Relaxed crystal structures

LuBO3 (C2/c), relaxed in r2SCAN0:
{"group": "C2/c", "cell": {"a": 11.117, "b": 6.43, "c": 9.407, "beta": 112.75}, "sites": [["Lu", "8f", 0.0856, 0.244, 0.4993], ["Lu", "4c", 0.25, 0.25, 0], ["B", "8f", 0.1206, 0.4615, 0.2465], ["B", "4e", 0, 0.8257, 0.25], ["O", "4e", 0, 0.3637, 0.25], ["O", "8f", 0.1091, 0.6922, 0.248], ["O", "8f", 0.0489, 0.9354, 0.3932], ["O", "8f", 0.2237, 0.4061, 0.3891], ["O", "8f", 0.1254, 0.4078, 0.1003]]}
